Relaxed crystal structures

MnPt2Al4 (R-3m), relaxed in r2SCAN:
{"group": "R-3m", "cell": {"a": 4.266, "c": 20.491}, "sites": [["Mn", "3a", 0, 0, 0], ["Pt", "6c", 0, 0, 0.2534], ["Al", "6c", 0, 0, 0.1303], ["Al", "6c", 0, 0, 0.3857]]}

MnPt2Al4 (P4/mmm), relaxed in r2SCAN:
{"group": "P4/mmm", "cell": {"a": 4.195, "c": 6.144}, "sites": [["Mn", "1a", 0, 0, 0], ["Pt", "1c", 0.5, 0.5, 0], ["Pt", "1b", 0, 0, 0.5], ["Al", "4i", 0, 0.5, 0.2673]]}

Mn3Al2Ge (Cmmm), relaxed in r2SCAN:
{"group": "Cmmm", "cell": {"a": 3.901, "b": 11.731, "c": 3.64}, "sites": [["Mn", "2a", 0, 0, 0], ["Mn", "4i", 0, 0.3339, 0], ["Al", "4j", 0, 0.1689, 0.5], ["Ge", "2c", 0.5, 0, 0.5]]}
